Relaxed structures from a DFT study of these cases:
- a 2-atom Al cluster on monolayer WS2
- a single Al adatom on monolayer WS2
- a 3-atom Al cluster on monolayer WS2
- a 4-atom Al cluster on monolayer WS2
- a 5-atom Al cluster on monolayer WS2
- a 6-atom Al cluster on monolayer WS2

They can include metastable forms and reference structures, such as a clean host or a free molecule. Learned potentials proposed many of the starting structures, and made any amorphous part.

A slab (Al3S32W16, net moment 1 μB), relaxed in rev-vdW-DF2:
51
Lattice="12.6932 0 0 6.3466 10.9926 0 0 0 21.6218" pbc="T T F"
S 1.586 0.919 1.995
S 4.76 0.917 1.992
S 7.936 0.918 1.993
S 11.11 0.918 2
S 3.17 3.662 1.998
S 6.342 3.662 1.995
S 9.521 3.658 1.987
S 12.695 3.658 1.991
S 4.757 6.41 1.995
S 7.916 6.404 1.966
S 11.106 6.407 1.988
S 14.282 6.415 1.989
S 6.342 9.162 1.99
S 9.514 9.164 1.992
S 12.711 9.171 1.961
S 15.869 9.161 1.994
W 9.488 5.501 3.547
W 11.142 8.264 3.536
W 3.172 0.014 3.569
W 9.52 0 3.57
W 4.758 2.746 3.572
W 7.932 2.749 3.567
W 14.276 2.748 3.575
W 11.109 2.755 3.573
W 6.346 5.496 3.569
W 12.703 5.486 3.562
W 15.863 5.496 3.569
W 4.76 8.242 3.57
W 7.921 8.213 3.551
W 14.273 8.251 3.564
W 6.352 10.991 3.573
W 12.696 10.985 3.563
S 4.764 0.913 5.149
S 7.932 0.917 5.145
S 11.107 0.917 5.147
S 6.347 3.663 5.146
S 9.516 3.678 5.142
S 4.758 6.411 5.146
S 11.104 6.429 5.119
S 14.275 6.414 5.147
S 9.537 9.145 5.119
S 6.354 9.151 5.143
S 12.695 9.163 5.15
S 15.865 9.159 5.145
S 1.586 0.916 5.154
S 3.173 3.666 5.15
S 12.691 3.669 5.155
S 7.934 6.41 5.155
Al 9.761 8.855 7.544
Al 11.048 6.498 7.557
Al 10.639 7.854 9.736

A slab (Al4S32W16), relaxed in r2SCAN+rVV10:
52
Lattice="12.6804 0 0 6.3402 10.9816 0 0 0 21.6" pbc="T T F"
S 1.596 0.92 1.993
S 4.763 0.911 2.012
S 7.925 0.919 2.017
S 11.089 0.931 1.994
S 3.171 3.648 1.993
S 6.346 3.645 1.999
S 9.508 3.668 2.029
S 12.674 3.664 2.016
S 4.757 6.389 1.959
S 7.934 6.402 2.004
S 11.087 6.404 2.027
S 14.247 6.406 1.992
S 6.355 9.157 1.958
S 9.528 9.158 1.997
S 12.677 9.155 2.016
S 15.832 9.162 1.983
W 12.673 0.004 3.534
W 6.327 5.48 3.544
W 15.841 5.493 3.534
W 4.76 8.231 3.488
W 7.928 8.252 3.542
W 9.521 0.002 3.563
W 1.585 2.743 3.563
W 4.757 2.747 3.566
W 7.921 2.744 3.582
W 11.093 2.742 3.581
W 9.504 5.492 3.593
W 12.681 5.492 3.579
W 11.094 8.238 3.579
W 14.267 8.224 3.562
W 9.509 10.98 3.565
W 12.685 10.98 3.581
S 1.572 0.906 5.118
S 4.751 0.918 5.133
S 7.94 0.906 5.139
S 11.112 0.897 5.13
S 3.172 3.676 5.117
S 6.332 3.672 5.132
S 9.508 3.656 5.147
S 12.688 3.657 5.135
S 4.753 6.438 5.105
S 7.882 6.434 5.125
S 11.099 6.411 5.146
S 14.287 6.404 5.129
S 6.314 9.135 5.105
S 12.694 9.146 5.136
S 15.898 9.121 5.125
S 9.498 9.154 5.13
Al 4.267 6.512 7.525
Al 6.822 7.029 7.504
Al 6.008 9.5 7.529
Al 16.049 9.029 7.6

A slab (Al4S32W16), relaxed in r2SCAN+rVV10:
52
Lattice="12.6804 0 0 6.3402 10.9816 0 0 0 21.6" pbc="T T F"
S 1.602 0.921 1.999
S 4.755 0.914 2.015
S 7.899 0.924 1.981
S 11.114 0.926 1.964
S 3.174 3.661 2.013
S 6.339 3.668 2.013
S 9.507 3.675 1.992
S 12.69 3.667 1.995
S 4.76 6.391 2.003
S 7.922 6.417 2.027
S 11.093 6.405 2.012
S 14.266 6.391 1.995
S 6.355 9.142 2.005
S 9.496 9.149 2.025
S 15.854 9.13 1.959
S 12.664 9.158 1.99
W 12.684 0.011 3.544
W 11.087 2.753 3.539
W 14.256 8.239 3.531
W 17.425 8.228 3.547
W 15.852 10.975 3.483
W 3.168 0.001 3.579
W 4.758 2.744 3.575
W 7.936 2.749 3.559
W 14.263 2.743 3.566
W 3.171 5.493 3.571
W 6.337 5.489 3.582
W 9.509 5.487 3.577
W 12.68 5.489 3.567
W 7.921 8.235 3.598
W 11.096 8.236 3.571
W 12.681 10.97 3.569
S 1.574 0.916 5.13
S 4.764 0.915 5.137
S 7.977 0.891 5.12
S 11.066 0.896 5.103
S 6.352 3.649 5.136
S 9.521 3.645 5.13
S 3.167 3.66 5.133
S 12.67 3.651 5.122
S 4.749 6.418 5.134
S 7.926 6.396 5.148
S 11.1 6.407 5.134
S 14.266 6.426 5.119
S 12.699 9.142 5.128
S 6.301 9.177 5.127
S 9.522 9.155 5.145
S 15.848 9.19 5.107
Al 10.797 1.224 7.522
Al 15.233 9.306 7.526
Al 17.806 9.692 7.513
Al 8.135 0.892 7.588

A slab (Al4S32W16), relaxed in r2SCAN+rVV10:
52
Lattice="12.6804 0 0 6.3402 10.9816 0 0 0 21.6" pbc="T T F"
S 1.576 0.921 1.994
S 4.763 0.929 1.992
S 7.929 0.917 2.012
S 11.091 0.912 2.011
S 9.507 3.645 1.997
S 12.681 3.65 1.994
S 3.175 3.663 2.013
S 6.342 3.667 2.022
S 4.762 6.404 2.022
S 7.914 6.4 2.003
S 11.094 6.385 1.962
S 14.282 6.406 1.992
S 6.325 9.156 1.997
S 9.492 9.161 1.962
S 12.702 9.164 1.981
S 15.854 9.153 2.012
W 3.177 0.007 3.539
W 9.52 5.48 3.546
W 12.69 5.493 3.539
W 7.921 8.25 3.546
W 11.09 8.233 3.486
W 6.331 0.004 3.563
W 1.584 2.745 3.566
W 4.756 2.744 3.577
W 7.926 2.745 3.578
W 11.095 2.748 3.566
W 6.341 5.491 3.589
W 15.85 5.492 3.577
W 4.755 8.237 3.578
W 14.264 8.226 3.563
W 6.342 10.979 3.566
W 15.847 10.98 3.577
S 1.597 0.907 5.122
S 4.745 0.901 5.132
S 7.916 0.907 5.137
S 11.1 0.918 5.134
S 3.165 3.658 5.136
S 6.342 3.655 5.147
S 9.516 3.668 5.131
S 12.679 3.675 5.122
S 4.751 6.41 5.147
S 7.962 6.427 5.125
S 11.095 6.439 5.107
S 14.248 6.404 5.132
S 9.539 9.135 5.107
S 12.633 9.124 5.121
S 15.839 9.147 5.137
S 6.349 9.153 5.132
Al 11.566 6.512 7.54
Al 9.009 7.03 7.527
Al 9.836 9.504 7.54
Al 12.484 9.039 7.606

A slab (Al4S32W16), relaxed in r2SCAN+rVV10:
52
Lattice="12.6804 0 0 6.3402 10.9816 0 0 0 21.6" pbc="T T F"
S 1.591 0.92 1.999
S 4.748 0.918 2.003
S 7.91 0.925 1.996
S 11.108 0.926 1.987
S 3.17 3.66 2.016
S 6.334 3.665 2.003
S 9.509 3.67 1.991
S 12.688 3.662 1.994
S 4.754 6.398 2
S 7.922 6.406 2.003
S 11.095 6.406 2.001
S 14.268 6.399 1.994
S 6.343 9.149 1.994
S 12.672 9.148 1.991
S 15.848 9.134 1.986
S 9.508 9.154 2.003
W 15.857 10.977 3.505
W 0.011 0.01 3.56
W 3.167 0.002 3.569
W 4.76 2.743 3.573
W 14.259 2.74 3.573
W 7.928 2.765 3.56
W 11.099 2.757 3.557
W 6.337 5.492 3.569
W 9.51 5.491 3.564
W 12.685 5.488 3.558
W 15.851 5.498 3.573
W 4.752 8.222 3.56
W 7.925 8.236 3.563
W 11.095 8.236 3.564
W 14.257 8.227 3.556
W 12.665 10.97 3.56
S 1.579 0.914 5.14
S 4.752 0.911 5.136
S 7.942 0.906 5.095
S 11.104 0.915 5.122
S 3.168 3.661 5.134
S 6.342 3.665 5.136
S 9.516 3.663 5.131
S 12.675 3.661 5.135
S 4.753 6.411 5.141
S 7.927 6.408 5.13
S 11.098 6.404 5.126
S 14.263 6.411 5.135
S 9.509 9.149 5.13
S 12.682 9.146 5.13
S 15.854 9.143 5.122
S 6.34 9.152 5.123
Al 8.744 0.451 7.327
Al 11.338 1.226 7.561
Al 15.664 8.788 7.554
Al 16.309 10.702 9.35

A slab (Al4S32W16), relaxed in PBEsol:
52
Lattice="12.5852 0 0 6.2926 10.8991 0 0 0 21.4378" pbc="T T F"
S 11.01 6.332 1.923
S 9.415 9.093 1.923
S 12.613 9.099 1.937
S 1.562 0.916 1.964
S 4.725 0.927 1.958
S 7.873 0.914 1.979
S 11.009 0.907 1.983
S 3.15 3.635 1.988
S 6.292 3.64 1.996
S 9.435 3.617 1.97
S 12.586 3.619 1.964
S 7.851 6.349 1.974
S 4.725 6.354 1.996
S 14.178 6.353 1.958
S 6.277 9.087 1.97
S 15.74 9.086 1.979
W 11.009 8.173 3.443
W 3.154 0.005 3.508
W 6.283 0.004 3.528
W 11.011 2.729 3.544
W 14.156 2.724 3.544
W 9.449 5.442 3.519
W 12.593 5.454 3.508
W 7.864 8.186 3.519
W 14.157 8.164 3.528
W 6.296 10.896 3.544
W 4.719 2.721 3.556
W 7.867 2.725 3.554
W 6.293 5.449 3.568
W 15.728 5.451 3.556
W 4.72 8.175 3.555
W 15.728 10.897 3.551
S 1.591 0.895 5.102
S 4.71 0.881 5.111
S 7.853 0.896 5.114
S 11.016 0.911 5.114
S 3.139 3.629 5.119
S 6.293 3.624 5.128
S 9.445 3.645 5.112
S 12.582 3.655 5.102
S 4.712 6.363 5.128
S 7.906 6.381 5.107
S 11.013 6.408 5.082
S 14.13 6.363 5.111
S 6.306 9.082 5.112
S 9.483 9.059 5.082
S 12.534 9.053 5.088
S 15.714 9.078 5.114
Al 9.089 7.065 7.401
Al 11.638 6.498 7.473
Al 12.513 9.041 7.544
Al 9.874 9.556 7.472

A slab (Al4S32W16), relaxed in rev-vdW-DF2:
52
Lattice="12.6932 0 0 6.3466 10.9926 0 0 0 21.6218" pbc="T T F"
S 11.106 6.39 1.95
S 9.501 9.171 1.95
S 1.578 0.922 1.986
S 4.767 0.931 1.982
S 7.938 0.919 2.002
S 11.103 0.914 2.002
S 9.517 3.649 1.989
S 3.177 3.666 2.006
S 6.347 3.67 2.013
S 12.694 3.654 1.986
S 4.765 6.41 2.013
S 7.923 6.406 1.994
S 14.296 6.41 1.983
S 6.332 9.165 1.989
S 12.715 9.173 1.968
S 15.872 9.163 2.002
W 3.181 0.006 3.542
W 9.53 5.487 3.55
W 12.702 5.5 3.542
W 11.1 8.241 3.487
W 7.93 8.258 3.55
W 6.337 0.005 3.563
W 1.585 2.747 3.572
W 4.761 2.746 3.582
W 7.934 2.748 3.582
W 11.105 2.751 3.572
W 6.346 5.496 3.592
W 15.865 5.498 3.583
W 4.76 8.245 3.582
W 14.279 8.233 3.563
W 6.349 10.99 3.572
W 15.864 10.991 3.581
S 1.6 0.906 5.14
S 4.751 0.898 5.15
S 9.525 3.673 5.149
S 12.691 3.681 5.14
S 7.968 6.432 5.139
S 14.26 6.414 5.15
S 11.106 6.45 5.123
S 9.552 9.141 5.123
S 12.645 9.133 5.133
S 6.357 9.161 5.149
S 7.923 0.907 5.153
S 11.111 0.918 5.153
S 3.168 3.661 5.155
S 6.348 3.659 5.164
S 4.756 6.417 5.164
S 15.854 9.156 5.153
Al 11.676 6.485 7.591
Al 9.09 7.082 7.593
Al 12.536 9.068 7.646
Al 9.869 9.62 7.59

A slab (Al4S32W16), relaxed in PBEsol:
52
Lattice="12.5852 0 0 6.2926 10.8991 0 0 0 21.4378" pbc="T T F"
S 11.028 0.92 1.947
S 15.729 9.063 1.947
S 1.581 0.915 1.966
S 4.71 0.912 1.974
S 7.843 0.921 1.958
S 3.144 3.634 1.99
S 6.285 3.639 1.974
S 9.437 3.644 1.96
S 12.595 3.635 1.966
S 4.718 6.348 1.966
S 14.161 6.348 1.966
S 7.864 6.356 1.976
S 11.014 6.357 1.98
S 6.3 9.078 1.955
S 9.44 9.085 1.976
S 12.575 9.079 1.96
W 0.011 0.006 3.525
W 3.141 0.002 3.544
W 4.723 2.722 3.549
W 7.869 2.744 3.533
W 11.014 2.735 3.527
W 9.438 5.447 3.543
W 12.593 5.445 3.54
W 6.288 5.453 3.544
W 4.72 8.162 3.526
W 7.866 8.174 3.537
W 11.014 8.176 3.543
W 14.151 8.167 3.526
W 12.571 10.887 3.533
W 15.736 10.897 3.471
W 14.15 2.718 3.551
W 15.733 5.46 3.551
S 1.558 0.904 5.121
S 4.715 0.902 5.113
S 7.884 0.898 5.064
S 11.017 0.9 5.085
S 3.144 3.634 5.113
S 6.296 3.64 5.113
S 9.446 3.625 5.113
S 12.574 3.625 5.12
S 4.715 6.373 5.121
S 7.866 6.361 5.11
S 11.015 6.356 5.108
S 14.16 6.372 5.121
S 6.29 9.085 5.098
S 9.437 9.08 5.11
S 12.596 9.079 5.113
S 15.74 9.082 5.085
Al 8.733 0.416 7.262
Al 11.31 1.221 7.501
Al 15.575 8.669 7.498
Al 16.259 10.584 9.284

A slab (Al4S32W16), relaxed in rev-vdW-DF2:
52
Lattice="12.6932 0 0 6.3466 10.9926 0 0 0 21.6218" pbc="T T F"
S 1.595 0.92 1.99
S 4.751 0.918 1.996
S 7.917 0.925 1.978
S 11.12 0.926 1.969
S 3.173 3.664 2.011
S 6.339 3.67 1.996
S 9.517 3.675 1.98
S 12.703 3.666 1.984
S 4.76 6.404 1.99
S 7.929 6.413 1.999
S 11.105 6.413 1.997
S 14.283 6.402 1.984
S 15.865 9.144 1.969
S 6.351 9.158 1.983
S 9.517 9.163 1.999
S 12.682 9.157 1.981
W 15.874 10.988 3.503
W 0.011 0.009 3.56
W 3.17 0.002 3.576
W 4.765 2.745 3.579
W 14.273 2.742 3.579
W 7.938 2.767 3.562
W 11.11 2.76 3.554
W 6.343 5.498 3.576
W 9.519 5.495 3.571
W 12.699 5.493 3.564
W 15.868 5.506 3.579
W 4.758 8.232 3.561
W 7.932 8.245 3.571
W 11.107 8.246 3.571
W 14.271 8.236 3.554
W 12.679 10.98 3.562
S 7.955 0.904 5.1
S 11.111 0.912 5.131
S 9.527 3.66 5.149
S 11.11 6.41 5.145
S 6.342 9.164 5.142
S 12.7 9.156 5.149
S 15.872 9.159 5.131
S 1.576 0.914 5.16
S 4.76 0.91 5.154
S 3.17 3.666 5.153
S 6.351 3.668 5.154
S 12.684 3.661 5.154
S 4.756 6.422 5.16
S 7.934 6.415 5.151
S 14.277 6.422 5.154
S 9.519 9.158 5.151
Al 8.767 0.443 7.366
Al 11.391 1.28 7.591
Al 15.67 8.735 7.59
Al 16.362 10.699 9.393

A slab (Al5S32W16, net moment 1 μB), relaxed in r2SCAN+rVV10:
53
Lattice="12.6804 0 0 6.3402 10.9816 0 0 0 21.6" pbc="T T F"
S 1.584 0.918 2.002
S 4.751 0.914 1.988
S 7.928 0.91 2.003
S 11.104 0.907 1.987
S 3.167 3.664 2.004
S 6.322 3.664 1.972
S 9.523 3.665 1.98
S 12.687 3.664 1.997
S 4.753 6.409 2.007
S 7.925 6.405 1.998
S 11.1 6.411 2.003
S 14.266 6.406 2.014
S 9.511 9.148 2.006
S 12.68 9.148 2.006
S 15.853 9.147 2.007
S 6.341 9.15 2.007
W 11.104 2.732 3.547
W 7.911 2.771 3.52
W 0.001 0.002 3.566
W 3.17 0.003 3.56
W 6.32 0.001 3.556
W 4.755 2.738 3.557
W 14.263 2.744 3.566
W 3.172 5.491 3.573
W 6.334 5.479 3.558
W 9.514 5.492 3.554
W 12.676 5.487 3.57
W 4.756 8.237 3.571
W 7.923 8.235 3.565
W 11.096 8.236 3.571
W 14.265 8.239 3.572
W 15.873 10.98 3.558
S 1.588 0.914 5.128
S 4.753 0.917 5.13
S 7.924 0.942 5.103
S 11.097 0.924 5.133
S 6.341 3.65 5.135
S 9.511 3.649 5.119
S 3.177 3.655 5.131
S 12.667 3.652 5.131
S 4.763 6.402 5.135
S 7.924 6.394 5.122
S 11.091 6.404 5.131
S 14.264 6.404 5.132
S 6.344 9.153 5.13
S 9.507 9.156 5.127
S 12.68 9.161 5.131
S 15.854 9.157 5.133
Al 7.661 1.142 7.523
Al 9.901 3.061 7.535
Al 5.912 3.179 7.687
Al 7.852 4.938 7.875
Al 8.179 2.745 9.396

A slab (Al5S32W16, net moment 1 μB), relaxed in r2SCAN+rVV10:
53
Lattice="12.6804 0 0 6.3402 10.9816 0 0 0 21.6" pbc="T T F"
S 1.586 0.91 2.016
S 4.766 0.91 2.003
S 7.925 0.909 2.009
S 11.087 0.907 1.998
S 3.174 3.659 1.979
S 6.339 3.659 2.001
S 9.507 3.658 1.999
S 12.678 3.658 1.98
S 4.77 6.415 1.986
S 7.925 6.412 2.006
S 11.082 6.415 1.986
S 14.268 6.409 1.993
S 6.34 9.153 2.011
S 9.515 9.154 2.012
S 12.68 9.152 2.001
S 15.851 9.152 2.001
W 14.266 2.77 3.545
W 3.189 5.484 3.54
W 12.661 5.486 3.538
W 12.659 -0.001 3.569
W 4.75 2.739 3.557
W 7.923 2.743 3.564
W 11.094 2.738 3.553
W 6.337 5.492 3.562
W 9.512 5.492 3.561
W 7.926 8.239 3.573
W 11.103 8.232 3.566
W 14.262 8.243 3.558
W 17.428 8.232 3.566
W 9.532 10.979 3.572
W 12.683 10.973 3.573
W 15.848 10.976 3.571
S 1.583 0.931 5.106
S 4.766 0.921 5.137
S 7.926 0.916 5.131
S 11.086 0.922 5.135
S 3.164 3.693 5.128
S 6.337 3.66 5.125
S 9.513 3.66 5.123
S 12.683 3.69 5.123
S 4.753 6.4 5.125
S 7.926 6.402 5.126
S 11.099 6.399 5.125
S 14.266 6.374 5.124
S 6.333 9.147 5.132
S 9.52 9.147 5.134
S 12.688 9.139 5.139
S 15.843 9.142 5.135
Al 1.579 1.428 7.529
Al 2.933 3.913 7.617
Al 12.884 3.898 7.611
Al 14.236 6.161 7.565
Al 1.578 2.613 9.659

A slab (Al5S32W16, net moment 1 μB), relaxed in r2SCAN+rVV10:
53
Lattice="12.6804 0 0 6.3402 10.9816 0 0 0 21.6" pbc="T T F"
S 1.568 0.915 1.985
S 4.745 0.916 1.957
S 7.935 0.917 1.983
S 11.095 0.912 2.003
S 3.158 3.676 1.98
S 6.352 3.671 1.996
S 9.516 3.67 2.003
S 12.675 3.664 2.001
S 4.767 6.407 2.015
S 7.92 6.41 2.024
S 11.09 6.401 2.006
S 14.266 6.409 2.001
S 6.347 9.14 2.018
S 9.509 9.136 2.007
S 12.68 9.141 1.978
S 15.863 9.144 1.998
W 3.164 0.01 3.537
W 6.331 0 3.519
W 4.744 2.749 3.525
W 1.587 2.745 3.553
W 7.936 2.744 3.557
W 11.092 2.745 3.567
W 3.171 5.491 3.564
W 6.342 5.487 3.584
W 9.508 5.492 3.58
W 12.679 5.494 3.567
W 4.758 8.234 3.577
W 7.928 8.234 3.587
W 11.11 8.23 3.566
W 14.271 8.245 3.556
W 6.34 10.979 3.567
W 15.851 10.969 3.559
S 1.588 0.919 5.121
S 4.747 0.925 5.075
S 7.902 0.909 5.117
S 11.091 0.912 5.129
S 6.332 3.629 5.13
S 3.17 3.655 5.119
S 9.515 3.656 5.138
S 12.686 3.658 5.124
S 4.751 6.402 5.143
S 11.101 6.402 5.141
S 14.266 6.412 5.128
S 6.339 9.155 5.145
S 9.537 9.174 5.142
S 12.68 9.178 5.125
S 15.847 9.152 5.14
S 7.926 6.402 5.156
Al 4.884 0.93 7.48
Al 7.594 0.844 7.597
Al 12.697 9.54 7.617
Al 10.102 9.551 7.71
Al 6.328 3.194 7.796

A slab (Al5S32W16, net moment 1 μB), relaxed in r2SCAN+rVV10:
53
Lattice="12.6804 0 0 6.3402 10.9816 0 0 0 21.6" pbc="T T F"
S 1.585 0.915 2.013
S 4.75 0.917 2
S 7.925 0.924 1.988
S 11.098 0.917 2.003
S 3.169 3.655 2.001
S 6.339 3.66 2
S 9.512 3.663 2.004
S 12.681 3.656 2.002
S 4.762 6.401 1.988
S 7.928 6.406 2.004
S 11.095 6.406 1.999
S 14.271 6.388 1.975
S 6.343 9.153 2.003
S 9.507 9.154 2.002
S 12.668 9.165 1.975
S 15.856 9.155 2.001
W 14.241 8.222 3.515
W 6.347 0.01 3.556
W 9.498 0.02 3.557
W 4.757 2.746 3.564
W 7.923 2.745 3.563
W 11.095 2.745 3.568
W 14.265 2.75 3.572
W 3.182 5.492 3.556
W 6.339 5.489 3.563
W 9.509 5.49 3.566
W 12.69 5.488 3.556
W 4.766 8.216 3.557
W 7.925 8.236 3.568
W 11.098 8.245 3.556
W 9.514 10.979 3.572
W 19.017 10.979 3.572
S 1.586 0.916 5.134
S 4.764 0.913 5.133
S 7.92 0.916 5.133
S 11.088 0.914 5.133
S 3.173 3.67 5.133
S 6.341 3.661 5.131
S 9.509 3.659 5.13
S 12.679 3.666 5.135
S 4.754 6.401 5.133
S 7.923 6.405 5.13
S 11.106 6.412 5.123
S 14.273 6.41 5.131
S 6.336 9.146 5.133
S 9.514 9.148 5.135
S 15.825 9.136 5.098
S 12.688 9.156 5.131
Al 15.64 9.012 7.51
Al 14.916 6.31 7.625
Al 12.93 9.763 7.621
Al 12.326 7.112 7.763
Al 14.18 8.198 9.382

A slab (Al5S32W16, net moment 1 μB), relaxed in r2SCAN+rVV10:
53
Lattice="12.6804 0 0 6.3402 10.9816 0 0 0 21.6" pbc="T T F"
S 1.566 0.92 1.975
S 4.769 0.92 1.978
S 7.93 0.918 1.997
S 11.092 0.918 2.002
S 3.169 3.661 1.999
S 6.344 3.663 2.001
S 9.511 3.661 2.012
S 12.677 3.661 2.004
S 4.755 6.403 2.003
S 7.926 6.403 2.002
S 11.097 6.403 2.004
S 14.266 6.404 2.004
S 6.334 9.149 1.988
S 9.511 9.145 2.002
S 12.687 9.145 1.987
S 15.85 9.152 1.999
W 3.161 0.028 3.518
W 1.579 2.736 3.559
W 4.761 2.743 3.556
W 7.922 2.743 3.57
W 11.099 2.744 3.572
W 6.342 5.492 3.567
W 9.511 5.495 3.572
W 12.681 5.491 3.569
W 15.85 5.492 3.566
W 7.903 8.237 3.557
W 11.118 8.236 3.558
W 14.266 8.238 3.563
W 17.435 8.238 3.561
W 6.339 10.973 3.558
W 12.689 10.969 3.552
W 15.849 10.979 3.564
S 1.585 0.907 5.136
S 4.757 0.906 5.123
S 7.917 0.907 5.132
S 11.1 0.908 5.133
S 3.17 3.651 5.124
S 6.337 3.66 5.133
S 9.51 3.659 5.134
S 12.686 3.657 5.136
S 4.755 6.408 5.129
S 7.923 6.414 5.134
S 11.099 6.411 5.133
S 14.266 6.408 5.13
S 15.851 9.15 5.13
S 6.337 9.153 5.131
S 9.509 9.18 5.103
S 12.683 9.157 5.134
Al 9.265 9.384 7.515
Al 5.141 0.318 7.568
Al 1.148 0.436 7.668
Al 3.1 2.212 7.857
Al 3.354 0.028 9.393

A slab (Al5S32W16, net moment 1 μB), relaxed in PBEsol:
53
Lattice="12.5852 0 0 6.2926 10.8991 0 0 0 21.4378" pbc="T T F"
S 4.71 0.909 1.921
S 7.878 0.912 1.948
S 3.132 3.651 1.947
S 12.584 9.069 1.947
S 1.554 0.908 1.952
S 11.013 0.906 1.971
S 6.307 3.647 1.966
S 9.446 3.646 1.971
S 12.579 3.638 1.971
S 4.732 6.358 1.988
S 7.86 6.362 1.997
S 11.005 6.351 1.976
S 14.159 6.359 1.972
S 6.299 9.069 1.99
S 9.437 9.065 1.973
S 15.744 9.073 1.968
W 0 -0.001 3.541
W 3.14 0.009 3.505
W 6.285 0.002 3.489
W 1.576 2.724 3.525
W 4.706 2.728 3.493
W 7.879 2.722 3.529
W 11.008 2.725 3.54
W 3.147 5.448 3.539
W 12.584 5.453 3.541
W 11.024 8.168 3.539
W 14.164 8.182 3.531
W 15.731 10.888 3.53
W 6.295 5.445 3.563
W 9.437 5.45 3.558
W 4.72 8.171 3.554
W 7.871 8.173 3.563
S 4.714 0.918 5.048
S 1.579 0.912 5.098
S 7.843 0.903 5.09
S 11.007 0.906 5.106
S 3.149 3.623 5.096
S 6.283 3.593 5.107
S 9.442 3.626 5.119
S 12.592 3.629 5.101
S 4.713 6.353 5.124
S 7.868 6.354 5.139
S 11.019 6.355 5.121
S 14.159 6.364 5.106
S 6.29 9.088 5.124
S 9.467 9.11 5.117
S 12.582 9.113 5.099
S 15.723 9.087 5.119
Al 4.875 0.925 7.441
Al 7.585 0.843 7.561
Al 12.618 9.454 7.577
Al 6.32 3.209 7.709
Al 10.018 9.445 7.679

A slab (Al5S32W16, net moment 1 μB), relaxed in rev-vdW-DF2:
53
Lattice="12.6932 0 0 6.3466 10.9926 0 0 0 21.6218" pbc="T T F"
S 1.569 0.916 1.977
S 4.75 0.917 1.95
S 7.946 0.92 1.97
S 11.108 0.915 1.993
S 3.161 3.68 1.973
S 6.358 3.675 1.987
S 9.527 3.675 1.992
S 12.689 3.668 1.996
S 4.769 6.412 2.008
S 7.929 6.414 2.013
S 11.101 6.405 1.996
S 14.281 6.413 1.994
S 9.519 9.147 1.989
S 12.693 9.149 1.97
S 6.35 9.151 2.008
S 15.878 9.152 1.989
W 3.164 0.006 3.54
W 6.343 0.001 3.521
W 4.747 2.752 3.531
W 0 -0.001 3.572
W 1.59 2.746 3.56
W 7.947 2.747 3.56
W 11.102 2.748 3.572
W 3.173 5.495 3.571
W 6.349 5.493 3.588
W 9.519 5.497 3.584
W 12.691 5.5 3.573
W 4.761 8.242 3.582
W 7.938 8.243 3.586
W 11.115 8.238 3.565
W 14.286 8.252 3.561
W 15.866 10.982 3.561
S 1.59 0.918 5.141
S 4.758 0.923 5.095
S 7.912 0.911 5.131
S 11.101 0.913 5.146
S 6.339 3.63 5.143
S 3.176 3.656 5.139
S 12.699 3.661 5.143
S 14.28 6.42 5.146
S 9.541 9.181 5.146
S 12.688 9.19 5.139
S 9.524 3.66 5.157
S 4.756 6.408 5.161
S 7.935 6.411 5.172
S 11.111 6.411 5.158
S 6.347 9.164 5.16
S 15.86 9.164 5.157
Al 4.956 0.92 7.516
Al 7.702 0.826 7.624
Al 12.762 9.5 7.655
Al 6.413 3.23 7.856
Al 10.112 9.503 7.877

A slab (Al5S32W16, net moment 1 μB), relaxed in PBEsol:
53
Lattice="12.5852 0 0 6.2926 10.8991 0 0 0 21.4378" pbc="T T F"
S 1.564 0.924 1.946
S 6.286 9.078 1.945
S 9.447 9.066 1.947
S 4.731 0.915 1.953
S 7.873 0.912 1.968
S 11.005 0.916 1.969
S 3.141 3.638 1.961
S 6.298 3.637 1.968
S 9.441 3.634 1.987
S 12.583 3.635 1.981
S 7.87 6.349 1.968
S 4.718 6.356 1.97
S 11.013 6.352 1.981
S 14.158 6.36 1.973
S 12.588 9.076 1.957
S 15.728 9.084 1.971
W 9.439 0 3.54
W 1.578 2.727 3.54
W 4.713 2.736 3.521
W 7.86 2.722 3.545
W 3.145 5.45 3.536
W 6.293 5.451 3.538
W 12.593 5.453 3.549
W 4.724 8.178 3.532
W 7.857 8.181 3.516
W 11.019 8.178 3.537
W 14.156 8.176 3.537
W 6.294 10.888 3.514
W 9.43 10.893 3.489
W 12.591 10.886 3.518
W 11.017 2.722 3.55
W 9.439 5.454 3.55
S 1.588 0.884 5.102
S 4.689 0.888 5.114
S 7.857 0.899 5.108
S 11.028 0.896 5.109
S 3.155 3.615 5.113
S 6.283 3.634 5.107
S 9.436 3.631 5.114
S 12.593 3.63 5.121
S 4.722 6.363 5.103
S 7.862 6.376 5.108
S 11.014 6.366 5.118
S 14.164 6.363 5.114
S 6.302 9.089 5.105
S 9.428 9.105 5.099
S 12.571 9.101 5.114
S 15.736 9.082 5.104
Al 11.261 10.406 7.34
Al 3.399 1.927 7.39
Al 1.184 0.397 7.536
Al 8.932 9.014 7.548
Al 3.373 0.14 9.251

A slab (Al5S32W16, net moment 1 μB), relaxed in rev-vdW-DF2:
53
Lattice="12.6932 0 0 6.3466 10.9926 0 0 0 21.6218" pbc="T T F"
S 1.568 0.922 1.963
S 4.775 0.921 1.965
S 7.941 0.919 1.989
S 11.101 0.92 1.994
S 3.172 3.667 1.99
S 6.352 3.668 1.992
S 9.521 3.664 2.005
S 12.688 3.666 1.995
S 4.759 6.411 1.996
S 7.935 6.408 1.993
S 11.108 6.407 1.996
S 14.281 6.412 1.998
S 6.338 9.157 1.977
S 9.521 9.15 1.987
S 12.701 9.152 1.977
S 15.865 9.162 1.994
W 3.167 0.022 3.516
W 4.766 2.745 3.555
W 7.929 2.746 3.575
W 11.111 2.747 3.578
W 14.274 2.74 3.561
W 6.348 5.499 3.572
W 9.52 5.501 3.576
W 12.695 5.496 3.575
W 15.866 5.498 3.572
W 4.761 8.246 3.567
W 7.913 8.247 3.557
W 11.127 8.246 3.561
W 14.279 8.247 3.57
W 6.345 10.983 3.558
W 12.7 10.98 3.552
W 15.865 10.991 3.571
S 1.593 0.905 5.147
S 4.755 0.903 5.136
S 7.921 0.907 5.149
S 11.115 0.908 5.15
S 3.173 3.65 5.14
S 6.341 3.664 5.148
S 4.762 6.415 5.147
S 7.933 6.424 5.149
S 11.11 6.419 5.15
S 14.28 6.415 5.15
S 6.347 9.165 5.148
S 9.518 9.191 5.12
S 15.868 9.159 5.149
S 9.518 3.663 5.151
S 12.701 3.659 5.154
S 12.691 9.171 5.151
Al 5.179 0.142 7.572
Al 9.179 9.309 7.58
Al 1.127 0.442 7.68
Al 3.168 2.194 7.801
Al 3.386 0.03 9.437
